Relaxed structures from a DFT study of the gas-phase protolysis TiI4 + CH3OH → Ti(CH3O)I3 + HI

They can include metastable forms and fragments. Learned potentials proposed many of the starting structures.

A free molecule (1 C, 3 H, 3 I, 1 O and 1 Ti atoms, singlet), relaxed in ωB97X-D3(BJ):
9
pbc="F F F"
Ti 0.144 1.221 -0.722
C -0.173 -1.446 0.858
H -0.577 -2.217 0.184
H 0.813 -1.76 1.233
H -0.861 -1.29 1.703
O -0.033 -0.239 0.147
I 2.579 1.877 -0.706
I -0.643 0.851 -3.089
I -1.249 3.003 0.392

The reactants' complex (1 C, 4 H, 4 I, 1 O and 1 Ti atoms, singlet), relaxed in ωB97X-D3(BJ):
11
pbc="F F F"
Ti 0.891 -1.17 0.413
I 1.148 0.514 2.288
I -1.057 -2.853 0.563
I 2.62 -2.82 1.21
I 2.07 -0.503 -1.733
C -0.822 1.499 -0.536
H 0.143 1.799 -0.96
H -1.628 1.736 -1.245
H -0.98 2.011 0.425
O -0.763 0.077 -0.34
H -1.622 -0.289 -0.085
